Relaxed surfaces of Ba3CuAg (C2/m)

Miller indices refer to the conventional cell with roughly a = 19.3 Å, b = 4.5 Å, c = 10.0 Å, beta = 99.1°. A slab's termination, or an adsorbate's site, needn't be the most stable one. Unless it was free, the lattice is the bulk crystal's, which may come from another functional.

A (20-1) slab (2 Ag, 6 Ba and 2 Cu atoms), relaxed in RPBE:
10
Lattice="4.3922 0 0 2.1961 12.3702 0 0 0 20.0881" pbc="T T F"
Ba 4.39 2.827 7.916
Ba 4.392 11.292 7.882
Ba 4.394 7.06 8.414
Cu 2.197 9.358 9.46
Ag 2.198 4.759 9.825
Ag 2.194 1.677 10.263
Cu 4.392 9.448 10.628
Ba 2.194 11.747 11.674
Ba 4.394 3.608 12.172
Ba 2.196 7.514 12.206

A (20-1) slab with N added as an adsorbate (4 Ag, 12 Ba, 4 Cu and 1 N atoms), relaxed in RPBE with the first 10 atoms held:
21
Lattice="8.7843 0 0 2.1961 12.3702 0 0 0 20.0881" pbc="T T F"
Ba 4.392 11.292 6.632
Ba 8.784 11.292 6.632
Ba 4.39 2.827 6.666
Ba 8.783 2.827 6.666
Ba 4.394 7.06 7.164
Ba 8.786 7.06 7.164
Cu 2.197 9.358 8.21
Cu 6.589 9.358 8.21
Ag 2.198 4.759 8.575
Ag 6.59 4.759 8.575
Ag 6.581 1.677 8.936
Ag 2.215 1.766 8.998
Cu 4.398 9.461 9.355
Cu 8.782 9.466 9.353
Ba 2.209 11.795 10.327
Ba 6.607 11.738 10.362
Ba 2.2 7.629 10.927
N 6.588 5.053 11.048
Ba 4.569 3.752 11.14
Ba 8.614 3.765 11.135
Ba 6.589 7.467 11.214

A (20-1) slab with N added as an adsorbate (4 Ag, 12 Ba, 4 Cu and 1 N atoms), relaxed in RPBE with the first 10 atoms held:
21
Lattice="8.7843 0 0 2.1961 12.3702 0 0 0 20.0881" pbc="T T F"
Ba 4.392 11.292 6.632
Ba 8.784 11.292 6.632
Ba 4.39 2.827 6.666
Ba 8.783 2.827 6.666
Ba 4.394 7.06 7.164
Ba 8.786 7.06 7.164
Cu 2.197 9.358 8.21
Cu 6.589 9.358 8.21
Ag 2.198 4.759 8.575
Ag 6.59 4.759 8.575
Ag 2.176 1.778 9.004
Ag 6.616 1.777 8.998
Cu 8.783 9.533 9.326
Cu 4.392 9.585 9.323
Ba 6.594 11.829 10.332
Ba 2.205 11.78 10.358
Ba 8.789 3.649 10.913
Ba 4.399 3.915 11.19
Ba 2.369 7.478 11.223
Ba 6.403 7.501 11.237
N 4.391 6.262 11.441

A (20-1) slab with N added as an adsorbate (4 Ag, 12 Ba, 4 Cu and 1 N atoms), relaxed in RPBE with the first 10 atoms held:
21
Lattice="8.7843 0 0 2.1961 12.3702 0 0 0 20.0881" pbc="T T F"
Ba 4.392 11.292 6.632
Ba 8.784 11.292 6.632
Ba 4.39 2.827 6.666
Ba 8.783 2.827 6.666
Ba 4.394 7.06 7.164
Ba 8.786 7.06 7.164
Cu 2.197 9.358 8.21
Cu 6.589 9.358 8.21
Ag 2.198 4.759 8.575
Ag 6.59 4.759 8.575
Ag 2.187 1.705 9.068
Ag 6.614 1.703 9.087
Cu 4.389 9.474 9.274
Cu 8.785 9.483 9.41
Ba 2.376 11.623 10.634
Ba 6.366 11.571 10.73
Ba 4.386 3.67 10.922
Ba 8.81 3.739 10.924
N 4.44 9.645 11.199
Ba 6.378 7.839 11.257
Ba 2.461 7.903 11.323

A (20-1) slab (4 Ag, 12 Ba and 4 Cu atoms), relaxed in r2SCAN+rVV10:
20
Lattice="4.3922 0 0 2.1961 12.3702 0 0 0 27.476" pbc="T T F"
Ba 4.394 11.309 7.915
Ba 4.392 2.865 7.997
Ba 4.393 7.049 8.229
Cu 2.197 9.355 9.368
Ag 2.196 4.704 9.714
Ag 2.196 1.621 10.222
Cu 4.393 9.387 10.41
Ba 2.195 11.649 11.683
Ba 2.198 7.396 11.839
Ba 4.392 3.487 12.062
Ba 4.392 9.385 15.414
Ba 2.194 5.476 15.637
Ba 2.198 1.223 15.793
Cu 4.391 3.485 17.066
Ag 2.197 11.251 17.254
Ag 2.196 8.168 17.762
Cu 2.195 3.517 18.108
Ba 4.391 5.823 19.247
Ba 4.392 10.007 19.479
Ba 4.391 1.563 19.561

A (40-1) slab (6 Ag, 18 Ba and 6 Cu atoms), relaxed in r2SCAN+rVV10 with the first 16 atoms held:
30
Lattice="4.3922 0 0 2.1961 20.2628 0 0 0 31.6008" pbc="T T F"
Ba 4.392 12.12 12.505
Cu 4.392 19.113 12.494
Ba 4.392 1.43 12.866
Ag 2.196 14.476 13.464
Ba 2.196 8.601 14.129
Ba 2.196 17.745 14.49
Ag 2.196 11.869 15.155
Ba 2.196 4.653 15.752
Cu 4.392 7.233 16.125
Ba 4.392 14.225 16.113
Ba 2.196 0.639 17.111
Cu 2.196 7.632 17.1
Ba 4.392 10.212 17.472
Ag 4.392 2.995 18.07
Ba 2.196 17.383 18.734
Ba 4.392 6.264 19.095
Ba 4.392 3.47 8.214
Ag 2.196 5.655 9.313
Ba 4.392 20.014 9.474
Ag 2.196 3.117 10.743
Ba 4.392 16.133 11.252
Cu 2.196 18.716 11.513
Ba 4.392 5.555 11.788
Ag 4.392 0.376 19.742
Ba 2.197 13.549 20.265
Ba 2.196 2.697 20.645
Cu 4.392 15.938 20.797
Cu 2.196 16.38 21.779
Ba 4.39 18.958 21.982
Ba 4.393 15.263 23.839
